Relaxed surfaces of FeInCo2 (Fm-3m)

Miller indices refer to the conventional cell with roughly a = 6.0 Å. A slab's termination, or an adsorbate's site, needn't be the most stable one. Unless it was free, the lattice is the bulk crystal's, which may come from another functional.

A (100) slab (8 Co, 4 Fe and 4 In atoms, net moment 24 μB), relaxed in r2SCAN with the first 8 atoms held:
16
Lattice="4.201 0 0 0 4.201 0 0 0 24.737" pbc="T T F"
Co 2.101 0 10.141
Co 0 2.101 10.141
Fe 0 0 11.626
In 2.101 2.101 11.626
Co 2.101 0 13.111
Co 0 2.101 13.111
In 0 0 14.596
Fe 2.101 2.101 14.596
Co 2.101 0 7.091
Co 0 2.101 7.091
In 0 0 8.609
Fe 2.101 2.101 8.729
Co 2.101 0 16.176
Co 0 2.101 16.176
Fe 0 0 17.38
In 2.101 2.101 17.769
